Relaxed structures from a DFT study of the fcc Cu(111) / D513 Cu2Al3(11-20) junction

They can include metastable forms and reference structures, such as a clean host or a free molecule. Learned potentials proposed many of the starting structures, and made any amorphous part.

The stack (Al45Cu130), relaxed in r2SCAN under constraints:
175
Lattice="8.7206 0 0 -0.0367 12.4474 0 0 0 32" pbc="T T F"
Cu 1.52 0.018 6.5
Cu 5.88 0.018 6.5
Cu 3.696 1.263 6.5
Cu 8.056 1.263 6.5
Cu 1.512 2.507 6.5
Cu 5.873 2.507 6.5
Cu 3.689 3.752 6.5
Cu 8.049 3.752 6.5
Cu 1.505 4.997 6.5
Cu 5.865 4.997 6.5
Cu 3.681 6.242 6.5
Cu 8.042 6.242 6.5
Cu 1.498 7.486 6.5
Cu 5.858 7.486 6.5
Cu 3.674 8.731 6.5
Cu 8.034 8.731 6.5
Cu 1.49 9.976 6.5
Cu 5.851 9.976 6.5
Cu 3.667 11.22 6.5
Cu 8.027 11.22 6.5
Cu 2.96 0.014 8.579
Cu 7.32 0.014 8.579
Cu 0.776 1.259 8.579
Cu 5.136 1.259 8.579
Cu 2.952 2.504 8.579
Cu 7.313 2.504 8.579
Cu 0.769 3.748 8.579
Cu 5.129 3.748 8.579
Cu 2.945 4.993 8.579
Cu 7.305 4.993 8.579
Cu 0.761 6.238 8.579
Cu 5.122 6.238 8.579
Cu 2.938 7.483 8.579
Cu 7.298 7.483 8.579
Cu 0.754 8.727 8.579
Cu 5.114 8.727 8.579
Cu 2.93 9.972 8.579
Cu 7.291 9.972 8.579
Cu 0.747 11.217 8.579
Cu 5.107 11.217 8.579
Cu 0.051 0.023 10.649
Cu 6.579 1.271 10.641
Cu 0.039 2.524 10.634
Cu 2.219 3.743 10.641
Cu 0.027 5.012 10.632
Cu 2.207 6.244 10.638
Cu 6.555 6.247 10.645
Cu 0.018 7.497 10.649
Cu 2.2 8.736 10.648
Cu 4.376 9.971 10.647
Cu 6.555 11.229 10.642
Cu 4.396 0.012 10.65
Cu 2.217 1.256 10.656
Cu 4.397 2.5 10.66
Cu 6.565 3.759 10.651
Cu 4.378 4.991 10.656
Cu 4.383 7.479 10.659
Cu 6.556 8.732 10.663
Cu 0.01 9.977 10.654
Cu 2.19 11.214 10.661
Cu 5.826 0.034 12.705
Cu 3.655 1.244 12.747
Cu 8.045 1.301 12.683
Cu 1.482 2.492 12.725
Cu 5.846 2.52 12.74
Cu 8.012 3.794 12.706
Cu 1.483 4.969 12.679
Cu 5.801 5.013 12.726
Cu 3.629 6.227 12.749
Cu 7.979 6.272 12.702
Cu 1.474 7.486 12.707
Cu 3.643 8.701 12.729
Cu 5.831 10.011 12.716
Cu 3.645 11.188 12.741
Cu 8.017 11.236 12.722
Cu 3.663 3.721 12.755
Cu 5.83 7.491 12.763
Cu 7.985 8.735 12.764
Cu 1.434 9.964 12.751
Cu 1.466 12.43 12.758
Cu 7.267 0.115 14.662
Cu 0.71 6.156 14.654
Cu 5.126 8.838 14.749
Cu 0.791 1.155 14.799
Cu 5.083 1.366 14.822
Cu 7.335 2.56 14.779
Cu 0.676 3.715 14.787
Cu 2.907 4.93 14.812
Cu 7.192 5.111 14.779
Cu 5.009 6.353 14.844
Cu 0.694 8.636 14.819
Cu 2.847 9.9 14.763
Cu 7.278 10.078 14.808
Cu 2.949 12.382 14.837
Cu 2.875 2.495 14.861
Cu 5.111 3.791 14.877
Cu 2.858 7.449 14.891
Cu 5.103 11.284 14.876
Cu 7.243 7.548 15.048
Cu 0.719 11.168 15.027
Al 2.485 1.078 16.869
Al 6.243 2.432 16.923
Al 1.833 3.89 16.916
Al 5.608 5.243 16.868
Al 4.567 8.012 16.92
Al 8.364 9.376 16.872
Al 3.464 10.76 16.919
Cu 4.964 0.299 17.023
Cu 0.063 1.919 16.98
Cu 8.025 4.424 16.966
Cu 3.145 6.001 17.021
Al 0.593 6.625 16.959
Cu 2.078 8.697 16.982
Cu 5.944 10.09 16.983
Al 7.492 12.148 16.963
Al 0.574 0.349 18.97
Al 4.577 1.841 18.998
Cu 2.09 2.417 18.993
Al 8.403 3.17 19.009
Cu 5.992 3.908 18.996
Al 3.507 4.477 18.999
Al 7.51 5.979 18.959
Cu 4.999 6.546 18.981
Al 2.593 7.34 18.98
Cu 0.176 8.072 18.994
Al 6.387 8.608 18.973
Al 1.656 10.166 18.976
Cu 7.871 10.701 18.996
Al 5.45 11.424 18.989
Cu 3.045 12.225 18.985
Cu 4.989 0.36 21.039
Cu 0.198 1.806 21.045
Cu 7.881 4.521 21.043
Cu 3.091 5.965 21.038
Al 0.59 6.554 21.044
Al 4.566 8.068 21.04
Cu 2.058 8.662 21.035
Cu 5.987 10.105 21.04
Al 3.478 10.701 21.043
Al 7.452 12.219 21.046
Al 2.592 1.086 21.051
Al 6.417 2.399 21.051
Al 1.664 3.926 21.05
Al 5.488 5.24 21.05
Al 8.382 9.385 21.05
Al 0.62 0.321 23.102
Al 4.564 1.853 23.102
Cu 2.078 2.455 23.102
Al 8.4 3.162 23.102
Cu 6.001 3.868 23.102
Al 3.514 4.47 23.102
Al 7.459 6.002 23.102
Cu 4.973 6.604 23.102
Al 2.574 7.311 23.102
Cu 0.175 8.017 23.102
Al 6.409 8.619 23.102
Al 1.633 10.151 23.102
Cu 7.867 10.754 23.102
Al 5.468 11.46 23.102
Cu 3.069 12.166 23.102
Cu 4.991 0.381 25.139
Al 2.592 1.087 25.139
Cu 0.193 1.794 25.139
Al 6.427 2.396 25.139
Al 1.651 3.928 25.139
Cu 7.886 4.53 25.139
Al 5.487 5.236 25.139
Cu 3.088 5.943 25.139
Al 0.601 6.545 25.139
Al 4.546 8.077 25.139
Cu 2.06 8.679 25.139
Al 8.381 9.385 25.139
Cu 5.982 10.092 25.139
Al 3.496 10.694 25.139
Al 7.441 12.226 25.139

The stack (Al45Cu130), relaxed in r2SCAN under constraints:
175
Lattice="8.7206 0 0 -0.0367 12.4474 0 0 0 32" pbc="T T F"
Cu 1.52 0.018 6.5
Cu 5.88 0.018 6.5
Cu 3.696 1.263 6.5
Cu 8.056 1.263 6.5
Cu 1.512 2.507 6.5
Cu 5.873 2.507 6.5
Cu 3.689 3.752 6.5
Cu 8.049 3.752 6.5
Cu 1.505 4.997 6.5
Cu 5.865 4.997 6.5
Cu 3.681 6.242 6.5
Cu 8.042 6.242 6.5
Cu 1.498 7.486 6.5
Cu 5.858 7.486 6.5
Cu 3.674 8.731 6.5
Cu 8.034 8.731 6.5
Cu 1.49 9.976 6.5
Cu 5.851 9.976 6.5
Cu 3.667 11.22 6.5
Cu 8.027 11.22 6.5
Cu 2.96 0.014 8.579
Cu 7.32 0.014 8.579
Cu 0.776 1.259 8.579
Cu 5.136 1.259 8.579
Cu 2.952 2.504 8.579
Cu 7.313 2.504 8.579
Cu 0.769 3.748 8.579
Cu 5.129 3.748 8.579
Cu 2.945 4.993 8.579
Cu 7.305 4.993 8.579
Cu 0.761 6.238 8.579
Cu 5.122 6.238 8.579
Cu 2.938 7.483 8.579
Cu 7.298 7.483 8.579
Cu 0.754 8.727 8.579
Cu 5.114 8.727 8.579
Cu 2.93 9.972 8.579
Cu 7.291 9.972 8.579
Cu 0.747 11.217 8.579
Cu 5.107 11.217 8.579
Cu 2.221 1.259 10.644
Cu 4.401 2.521 10.636
Cu 2.204 3.749 10.648
Cu 6.582 3.752 10.643
Cu 4.386 5.01 10.639
Cu 6.568 6.25 10.633
Cu 0.026 7.474 10.648
Cu 6.561 8.742 10.633
Cu 0.018 9.974 10.644
Cu 4.366 9.981 10.646
Cu 0.044 0.017 10.655
Cu 4.409 0.02 10.658
Cu 6.579 1.26 10.656
Cu 0.036 2.497 10.659
Cu 0.025 4.988 10.656
Cu 2.204 6.239 10.657
Cu 4.376 7.495 10.651
Cu 2.188 8.728 10.658
Cu 2.194 11.218 10.656
Cu 6.553 11.224 10.654
Cu 1.484 0 12.732
Cu 3.686 1.306 12.695
Cu 1.489 2.483 12.732
Cu 5.861 2.514 12.72
Cu 3.631 3.783 12.7
Cu 1.462 4.992 12.737
Cu 5.846 5.003 12.682
Cu 7.997 6.215 12.733
Cu 3.646 6.268 12.739
Cu 5.835 7.514 12.696
Cu 3.611 8.747 12.735
Cu 8.015 8.697 12.696
Cu 1.454 9.98 12.747
Cu 5.79 9.99 12.709
Cu 3.649 11.232 12.749
Cu 8.01 11.199 12.73
Cu 5.851 0.002 12.762
Cu 8.009 1.239 12.756
Cu 8.031 3.712 12.754
Cu 1.472 7.469 12.758
Cu 2.973 0.141 14.711
Cu 5.023 3.793 14.699
Cu 5.16 6.243 14.713
Cu 7.208 9.868 14.688
Cu 0.713 1.247 14.788
Cu 5.151 1.281 14.778
Cu 2.949 2.574 14.835
Cu 0.788 3.71 14.822
Cu 7.293 4.856 14.824
Cu 2.874 5.145 14.836
Cu 0.662 6.274 14.827
Cu 7.229 7.435 14.826
Cu 0.736 8.737 14.791
Cu 5.018 8.757 14.767
Cu 2.861 10.105 14.846
Cu 7.271 12.345 14.842
Cu 2.903 7.557 14.948
Cu 0.706 11.218 14.918
Cu 7.273 2.442 14.963
Cu 5.069 11.235 15.052
Al 6.429 0.811 16.87
Al 1.531 2.194 16.906
Al 5.747 3.614 16.942
Al 0.697 4.977 16.87
Al 4.361 6.322 16.94
Al 8.608 7.761 16.906
Al 3.695 9.132 16.868
Al 7.465 10.51 16.945
Al 2.627 11.886 16.944
Cu 0.156 0.135 17.001
Cu 4.02 1.568 16.972
Cu 3.169 4.118 17.009
Cu 6.943 5.835 16.999
Cu 6.105 8.369 16.962
Cu 1.253 9.826 17.008
Al 4.515 0.061 18.96
Al 8.514 1.604 18.991
Cu 6.021 2.152 18.997
Al 3.599 2.858 19.007
Cu 1.194 3.656 18.989
Al 7.42 4.242 18.985
Al 2.7 5.708 18.992
Cu 0.207 6.295 18.99
Al 6.522 7.087 19.004
Cu 4.103 7.794 18.996
Al 1.613 8.346 18.993
Al 5.61 9.884 18.953
Cu 3.093 10.429 18.984
Al 0.683 11.201 18.971
Cu 6.994 11.965 18.984
Cu 0.204 0.097 21.034
Al 6.527 0.823 21.049
Cu 4.133 1.538 21.044
Al 1.626 2.137 21.048
Al 5.597 3.66 21.05
Cu 3.097 4.25 21.044
Cu 7.026 5.698 21.043
Al 8.496 7.812 21.048
Cu 5.989 8.41 21.042
Al 3.595 9.124 21.049
Cu 1.197 9.852 21.035
Al 7.414 10.443 21.038
Al 2.672 11.953 21.039
Al 0.701 4.974 21.052
Al 4.527 6.287 21.05
Al 4.555 0.059 23.102
Al 8.499 1.591 23.102
Cu 6.013 2.193 23.102
Al 3.614 2.899 23.102
Cu 1.215 3.606 23.102
Al 7.449 4.208 23.102
Al 2.673 5.74 23.102
Cu 0.187 6.342 23.102
Al 6.509 7.048 23.102
Cu 4.109 7.755 23.102
Al 1.623 8.357 23.102
Al 5.568 9.889 23.102
Cu 3.082 10.491 23.102
Al 0.683 11.197 23.102
Cu 7.004 11.904 23.102
Cu 0.205 0.118 25.139
Al 6.527 0.825 25.139
Cu 4.128 1.531 25.139
Al 1.642 2.133 25.139
Al 5.586 3.665 25.139
Cu 3.1 4.267 25.139
Al 0.701 4.974 25.139
Cu 7.022 5.68 25.139
Al 4.536 6.282 25.139
Al 8.481 7.814 25.139
Cu 5.995 8.416 25.139
Al 3.596 9.123 25.139
Cu 1.197 9.829 25.139
Al 7.431 10.432 25.139
Al 2.655 11.963 25.139

The stack (Al45Cu130), relaxed in r2SCAN under constraints:
175
Lattice="8.7206 0 0 -0.0367 12.4474 0 0 0 32" pbc="T T F"
Cu 1.52 0.018 6.5
Cu 5.88 0.018 6.5
Cu 3.696 1.263 6.5
Cu 8.056 1.263 6.5
Cu 1.512 2.507 6.5
Cu 5.873 2.507 6.5
Cu 3.689 3.752 6.5
Cu 8.049 3.752 6.5
Cu 1.505 4.997 6.5
Cu 5.865 4.997 6.5
Cu 3.681 6.242 6.5
Cu 8.042 6.242 6.5
Cu 1.498 7.486 6.5
Cu 5.858 7.486 6.5
Cu 3.674 8.731 6.5
Cu 8.034 8.731 6.5
Cu 1.49 9.976 6.5
Cu 5.851 9.976 6.5
Cu 3.667 11.22 6.5
Cu 8.027 11.22 6.5
Cu 2.96 0.014 8.579
Cu 7.32 0.014 8.579
Cu 0.776 1.259 8.579
Cu 5.136 1.259 8.579
Cu 2.952 2.504 8.579
Cu 7.313 2.504 8.579
Cu 0.769 3.748 8.579
Cu 5.129 3.748 8.579
Cu 2.945 4.993 8.579
Cu 7.305 4.993 8.579
Cu 0.761 6.238 8.579
Cu 5.122 6.238 8.579
Cu 2.938 7.483 8.579
Cu 7.298 7.483 8.579
Cu 0.754 8.727 8.579
Cu 5.114 8.727 8.579
Cu 2.93 9.972 8.579
Cu 7.291 9.972 8.579
Cu 0.747 11.217 8.579
Cu 5.107 11.217 8.579
Cu 4.407 0.021 10.645
Cu 6.583 1.246 10.641
Cu 2.213 1.262 10.649
Cu 4.397 2.521 10.623
Cu 6.588 3.743 10.624
Cu 2.196 3.755 10.647
Cu 4.39 5.006 10.631
Cu 6.575 6.249 10.638
Cu 4.374 7.492 10.644
Cu 2.195 8.733 10.644
Cu 6.557 8.737 10.648
Cu 0.045 0.007 10.656
Cu 0.031 2.494 10.661
Cu 0.031 4.991 10.677
Cu 2.203 6.234 10.664
Cu 0.019 7.477 10.652
Cu 0.016 9.967 10.654
Cu 4.376 9.982 10.654
Cu 2.194 11.225 10.661
Cu 6.552 11.216 10.659
Cu 5.87 4.973 12.649
Cu 8.016 1.225 12.747
Cu 3.675 1.3 12.676
Cu 1.467 2.504 12.735
Cu 5.855 2.482 12.672
Cu 3.624 3.786 12.679
Cu 3.649 6.241 12.73
Cu 1.468 7.489 12.719
Cu 5.822 7.49 12.704
Cu 8.002 8.698 12.73
Cu 3.631 8.758 12.719
Cu 1.453 9.989 12.73
Cu 3.646 11.247 12.746
Cu 8 11.192 12.743
Cu 5.804 12.439 12.745
Cu 1.466 0.02 12.754
Cu 8.03 3.722 12.761
Cu 1.477 4.998 12.804
Cu 8.005 6.215 12.77
Cu 5.81 9.98 12.755
Cu 5.04 3.714 14.63
Cu 2.923 0.159 14.725
Cu 5.171 6.116 14.682
Cu 5.111 1.215 14.771
Cu 7.225 2.441 14.807
Cu 2.94 2.582 14.756
Cu 0.712 6.333 14.829
Cu 7.202 7.433 14.84
Cu 2.973 7.536 14.77
Cu 5.047 8.708 14.798
Cu 0.766 8.762 14.794
Cu 7.255 9.875 14.79
Cu 2.836 10.115 14.808
Cu 7.216 12.389 14.827
Cu 0.69 1.306 14.877
Cu 0.773 3.777 14.892
Cu 7.31 4.875 14.886
Cu 0.69 11.292 14.914
Cu 5.046 11.168 15.019
Cu 2.902 5.097 15.059
Al 4.444 6.644 16.831
Al 6.55 1.098 16.919
Cu 4.061 1.752 16.93
Al 1.715 2.506 16.852
Al 5.601 3.804 16.927
Al 8.473 7.927 16.913
Al 3.727 9.371 16.904
Al 7.613 10.993 16.855
Cu 8.049 3.166 16.994
Al 0.709 5.253 16.976
Cu 6.87 6.026 17.006
Cu 2.096 7.323 17.017
Cu 6.163 8.75 16.967
Cu 1.237 9.973 16.987
Al 2.714 11.94 16.978
Al 4.684 0.363 18.842
Cu 2.275 1.122 18.933
Al 3.692 3.25 18.928
Al 7.499 4.583 18.939
Cu 5.09 5.306 18.943
Cu 7.957 9.478 18.909
Al 5.449 10.124 18.929
Al 8.472 1.692 18.954
Cu 1.171 3.803 19
Al 2.596 5.853 18.985
Cu 4.1 7.965 18.99
Al 1.679 8.698 18.994
Al 0.798 11.521 18.971
Cu 7.03 12.126 19
Al 6.592 7.395 19.066
Al 6.637 1.183 21.023
Cu 4.13 1.729 20.97
Al 1.737 2.465 21.012
Cu 8.063 3.218 20.999
Al 5.537 3.784 21
Al 0.78 5.327 21.043
Cu 7.003 5.892 21.035
Al 4.6 6.624 21.017
Cu 2.203 7.353 21.03
Al 8.432 7.965 21.016
Al 3.709 9.464 21.026
Cu 1.216 10.068 21.038
Al 7.527 10.77 21.017
Cu 5.126 11.535 20.994
Al 2.627 12.095 21.02
Al 4.643 0.407 23.075
Cu 2.244 1.114 23.075
Al 8.478 1.716 23.075
Al 3.702 3.248 23.075
Cu 1.216 3.85 23.075
Al 7.537 4.556 23.075
Cu 5.138 5.263 23.075
Al 2.652 5.865 23.075
Al 6.597 7.397 23.075
Cu 4.11 7.999 23.075
Al 1.711 8.706 23.075
Cu 8.033 9.412 23.075
Al 5.547 10.014 23.075
Al 0.771 11.546 23.075
Cu 7.005 12.148 23.075
Al 6.615 1.173 25.112
Cu 4.129 1.775 25.112
Al 1.73 2.482 25.112
Cu 8.051 3.188 25.112
Al 5.565 3.79 25.112
Al 0.789 5.322 25.112
Cu 7.023 5.925 25.112
Al 4.624 6.631 25.112
Cu 2.225 7.337 25.112
Al 8.46 7.94 25.112
Al 3.684 9.471 25.112
Cu 1.197 10.074 25.112
Al 7.519 10.78 25.112
Cu 5.12 11.487 25.112
Al 2.634 12.089 25.112

The stack (Al45Cu129), relaxed in r2SCAN under constraints:
174
Lattice="8.7206 0 0 -0.0367 12.4474 0 0 0 32" pbc="T T F"
Cu 1.52 0.018 6.5
Cu 5.88 0.018 6.5
Cu 3.696 1.263 6.5
Cu 8.056 1.263 6.5
Cu 1.512 2.507 6.5
Cu 5.873 2.507 6.5
Cu 3.689 3.752 6.5
Cu 8.049 3.752 6.5
Cu 1.505 4.997 6.5
Cu 5.865 4.997 6.5
Cu 3.681 6.242 6.5
Cu 8.042 6.242 6.5
Cu 1.498 7.486 6.5
Cu 5.858 7.486 6.5
Cu 3.674 8.731 6.5
Cu 8.034 8.731 6.5
Cu 1.49 9.976 6.5
Cu 5.851 9.976 6.5
Cu 3.667 11.22 6.5
Cu 8.027 11.22 6.5
Cu 2.96 0.014 8.579
Cu 7.32 0.014 8.579
Cu 0.776 1.259 8.579
Cu 5.136 1.259 8.579
Cu 2.952 2.504 8.579
Cu 7.313 2.504 8.579
Cu 0.769 3.748 8.579
Cu 5.129 3.748 8.579
Cu 2.945 4.993 8.579
Cu 7.305 4.993 8.579
Cu 0.761 6.238 8.579
Cu 5.122 6.238 8.579
Cu 2.938 7.483 8.579
Cu 7.298 7.483 8.579
Cu 0.754 8.727 8.579
Cu 5.114 8.727 8.579
Cu 2.93 9.972 8.579
Cu 7.291 9.972 8.579
Cu 0.747 11.217 8.579
Cu 5.107 11.217 8.579
Cu 0.041 0.01 10.647
Cu 4.402 0.026 10.649
Cu 4.397 2.512 10.642
Cu 2.207 3.747 10.645
Cu 0.037 4.98 10.648
Cu 4.392 5.018 10.647
Cu 6.579 6.233 10.635
Cu 6.566 8.732 10.636
Cu 0.009 9.967 10.641
Cu 4.365 9.983 10.633
Cu 2.184 11.221 10.639
Cu 6.546 11.224 10.641
Cu 2.221 1.264 10.659
Cu 6.578 1.264 10.655
Cu 0.035 2.494 10.65
Cu 6.57 3.748 10.651
Cu 2.212 6.243 10.675
Cu 0.035 7.477 10.661
Cu 4.386 7.491 10.655
Cu 2.196 8.724 10.657
Cu 1.468 0.022 12.723
Cu 5.832 0.024 12.739
Cu 8.022 1.229 12.737
Cu 3.673 1.287 12.744
Cu 1.457 2.495 12.75
Cu 5.83 2.492 12.737
Cu 8.014 3.709 12.728
Cu 3.661 3.787 12.671
Cu 1.485 4.988 12.736
Cu 5.831 5.005 12.73
Cu 8.046 6.201 12.715
Cu 5.872 7.457 12.685
Cu 3.635 8.748 12.715
Cu 8.009 8.702 12.736
Cu 1.452 9.974 12.71
Cu 5.804 9.973 12.691
Cu 3.61 11.248 12.705
Cu 7.983 11.183 12.715
Cu 3.68 6.295 12.796
Cu 1.486 7.479 12.798
Cu 2.92 2.632 14.728
Cu 5.13 8.588 14.678
Cu 2.831 0.151 14.791
Cu 7.227 2.423 14.816
Cu 5.093 3.719 14.753
Cu 7.248 4.897 14.76
Cu 2.955 5.083 14.772
Cu 7.326 7.352 14.804
Cu 0.698 8.799 14.812
Cu 7.156 9.889 14.801
Cu 2.938 10.024 14.771
Cu 0.721 11.217 14.786
Cu 5.005 11.205 14.76
Cu 7.227 12.335 14.777
Cu 0.683 1.309 14.915
Cu 0.706 3.761 14.856
Cu 0.758 6.238 14.863
Cu 5.066 1.207 15.018
Cu 2.875 7.573 15.057
Al 5.114 6.195 15.214
Al 7.515 1.023 16.837
Al 1.648 5.007 16.834
Al 4.319 8.989 16.831
Al 2.587 1.889 16.947
Al 6.408 3.635 16.901
Cu 3.911 4.09 16.864
Cu 7.949 5.633 16.922
Cu 6.703 8.322 16.935
Al 8.351 10.313 16.886
Cu 6.063 11.184 16.925
Al 3.602 11.75 16.867
Al 0.561 7.693 16.959
Cu 1.985 9.729 16.994
Cu 1.088 12.386 16.976
Al 4.551 2.797 18.794
Al 3.655 5.647 18.818
Al 5.354 0.086 18.89
Cu 2.129 3.558 18.894
Al 8.317 4.141 18.888
Al 7.299 6.921 18.879
Cu 4.973 7.747 18.947
Cu 7.82 11.884 18.862
Al 0.686 1.504 18.95
Cu 6.925 2.109 18.975
Cu 1.046 6.219 18.974
Al 2.491 8.237 18.956
Al 6.47 9.77 18.978
Cu 3.962 10.37 18.959
Al 1.548 11.108 18.964
Cu 5.025 1.514 20.946
Cu 3.994 4.139 20.936
Cu 1.113 0.036 21.003
Al 7.423 0.731 20.974
Al 2.525 2.069 20.977
Al 6.507 3.603 20.992
Al 1.624 4.904 20.97
Cu 7.933 5.639 20.965
Al 5.397 6.201 20.95
Al 0.646 7.743 20.99
Cu 6.876 8.303 20.991
Al 4.48 9.059 20.992
Cu 2.075 9.769 20.995
Al 8.291 10.378 20.969
Al 3.573 11.886 20.987
Al 0.675 1.516 23.037
Cu 6.909 2.118 23.037
Al 4.51 2.825 23.037
Cu 2.111 3.531 23.037
Al 8.346 4.133 23.037
Al 3.57 5.665 23.037
Cu 1.083 6.267 23.037
Al 7.405 6.974 23.037
Cu 5.006 7.68 23.037
Al 2.52 8.282 23.037
Al 6.464 9.814 23.037
Cu 3.978 10.416 23.037
Al 1.579 11.123 23.037
Cu 7.9 11.829 23.037
Al 5.414 12.431 23.037
Cu 1.102 0.044 25.074
Al 7.423 0.75 25.074
Cu 5.024 1.456 25.074
Al 2.538 2.059 25.074
Al 6.482 3.59 25.074
Cu 3.996 4.193 25.074
Al 1.597 4.899 25.074
Cu 7.919 5.606 25.074
Al 5.433 6.208 25.074
Al 0.657 7.74 25.074
Cu 6.891 8.342 25.074
Al 4.492 9.048 25.074
Cu 2.093 9.755 25.074
Al 8.327 10.357 25.074
Al 3.551 11.889 25.074

The stack (Al45Cu130), relaxed in r2SCAN under constraints:
175
Lattice="8.7206 0 0 -0.0367 12.4474 0 0 0 32" pbc="T T F"
Cu 1.52 0.018 6.5
Cu 5.88 0.018 6.5
Cu 3.696 1.263 6.5
Cu 8.056 1.263 6.5
Cu 1.512 2.507 6.5
Cu 5.873 2.507 6.5
Cu 3.689 3.752 6.5
Cu 8.049 3.752 6.5
Cu 1.505 4.997 6.5
Cu 5.865 4.997 6.5
Cu 3.681 6.242 6.5
Cu 8.042 6.242 6.5
Cu 1.498 7.486 6.5
Cu 5.858 7.486 6.5
Cu 3.674 8.731 6.5
Cu 8.034 8.731 6.5
Cu 1.49 9.976 6.5
Cu 5.851 9.976 6.5
Cu 3.667 11.22 6.5
Cu 8.027 11.22 6.5
Cu 2.96 0.014 8.579
Cu 7.32 0.014 8.579
Cu 0.776 1.259 8.579
Cu 5.136 1.259 8.579
Cu 2.952 2.504 8.579
Cu 7.313 2.504 8.579
Cu 0.769 3.748 8.579
Cu 5.129 3.748 8.579
Cu 2.945 4.993 8.579
Cu 7.305 4.993 8.579
Cu 0.761 6.238 8.579
Cu 5.122 6.238 8.579
Cu 2.938 7.483 8.579
Cu 7.298 7.483 8.579
Cu 0.754 8.727 8.579
Cu 5.114 8.727 8.579
Cu 2.93 9.972 8.579
Cu 7.291 9.972 8.579
Cu 0.747 11.217 8.579
Cu 5.107 11.217 8.579
Cu 0.037 0.017 10.64
Cu 4.403 0.013 10.643
Cu 2.22 1.281 10.629
Cu 6.583 1.252 10.649
Cu 4.405 2.512 10.641
Cu 4.391 5.002 10.641
Cu 6.571 6.231 10.645
Cu 4.381 7.488 10.64
Cu 2.191 8.729 10.645
Cu 6.559 8.726 10.645
Cu 2.198 11.221 10.646
Cu 6.548 11.21 10.648
Cu 0.033 2.508 10.658
Cu 6.581 3.745 10.654
Cu 2.21 3.767 10.652
Cu 0.035 4.997 10.671
Cu 2.198 6.246 10.661
Cu 0.011 7.486 10.653
Cu 0.018 9.978 10.652
Cu 4.376 9.973 10.655
Cu 1.499 0.051 12.663
Cu 3.668 1.266 12.688
Cu 8.031 1.26 12.74
Cu 1.473 2.543 12.727
Cu 5.866 2.475 12.725
Cu 3.661 3.758 12.708
Cu 5.83 4.974 12.721
Cu 3.648 6.25 12.72
Cu 1.418 7.495 12.738
Cu 5.831 7.455 12.699
Cu 3.614 8.731 12.715
Cu 7.991 8.752 12.734
Cu 5.823 9.946 12.744
Cu 1.474 9.979 12.729
Cu 7.979 11.217 12.725
Cu 5.809 12.426 12.724
Cu 8.027 3.758 12.765
Cu 1.476 5.026 12.785
Cu 8.014 6.239 12.752
Cu 3.643 11.199 12.752
Cu 5.024 8.619 14.721
Cu 0.751 11.315 14.67
Cu 2.901 12.437 14.75
Cu 7.284 0.062 14.814
Cu 5.069 1.169 14.757
Cu 0.793 1.308 14.793
Cu 2.902 2.495 14.762
Cu 5.121 3.644 14.76
Cu 2.986 4.969 14.824
Cu 7.202 5.06 14.82
Cu 5.046 6.198 14.811
Cu 2.804 7.483 14.752
Cu 7.285 7.529 14.776
Cu 0.661 8.851 14.834
Cu 7.377 2.537 14.88
Cu 0.781 3.835 14.914
Cu 7.237 10.033 14.932
Cu 5.068 11.113 14.867
Cu 0.708 6.257 15.012
Cu 2.882 9.948 14.991
Al 5.845 2.236 16.758
Al 4.234 12.282 16.847
Al 7.945 4.08 16.866
Cu 4.768 4.67 16.949
Al 6.394 6.608 16.881
Cu 3.903 7.239 16.922
Al 1.483 7.907 16.864
Al 5.291 9.405 16.935
Al 0.416 10.765 16.935
Cu 1.897 0.436 16.958
Al 8.271 1.071 16.957
Cu 7.79 8.662 16.993
Cu 6.643 11.519 17.008
Cu 3.382 2.576 17.129
Al 2.124 4.884 17.072
Al 1.423 2.119 18.711
Cu 7.603 2.581 18.912
Cu 6.72 5.156 18.944
Al 3.403 8.768 18.912
Al 7.198 10.092 18.94
Al 2.263 11.378 18.93
Al 6.244 0.515 19.01
Cu 3.69 1.02 19.047
Al 4.339 5.981 18.962
Cu 1.922 6.665 19.003
Al 8.103 7.25 18.992
Cu 0.885 9.3 18.959
Cu 4.789 10.859 18.958
Al 5.031 3.186 19.06
Al 0.438 4.692 19.184
Cu 1.867 0.491 20.953
Al 8.102 1.045 20.994
Cu 0.883 3.104 21.022
Al 7.16 3.826 21.033
Al 6.281 6.703 21.026
Cu 3.778 7.305 21.008
Al 1.383 8.02 21.032
Cu 7.705 8.759 21.021
Al 5.191 9.337 21.021
Al 0.446 10.871 21.011
Cu 6.646 11.435 21.018
Al 4.228 12.155 21.031
Al 3.353 2.545 21.083
Cu 4.787 4.613 21.061
Al 2.334 5.175 21.086
Al 6.27 0.487 23.087
Cu 3.784 1.09 23.087
Al 1.385 1.796 23.087
Cu 7.706 2.502 23.087
Al 5.22 3.105 23.087
Al 0.444 4.637 23.087
Cu 6.678 5.239 23.087
Al 4.279 5.945 23.087
Cu 1.88 6.652 23.087
Al 8.115 7.254 23.087
Al 3.339 8.786 23.087
Cu 0.852 9.388 23.087
Al 7.174 10.094 23.087
Cu 4.775 10.801 23.087
Al 2.289 11.403 23.087
Cu 1.899 0.428 25.124
Al 8.133 1.03 25.124
Al 3.357 2.562 25.124
Cu 0.871 3.164 25.124
Al 7.192 3.871 25.124
Cu 4.793 4.577 25.124
Al 2.307 5.179 25.124
Al 6.252 6.711 25.124
Cu 3.765 7.313 25.124
Al 1.366 8.02 25.124
Cu 7.688 8.726 25.124
Al 5.202 9.328 25.124
Al 0.426 10.86 25.124
Cu 6.66 11.463 25.124
Al 4.261 12.169 25.124
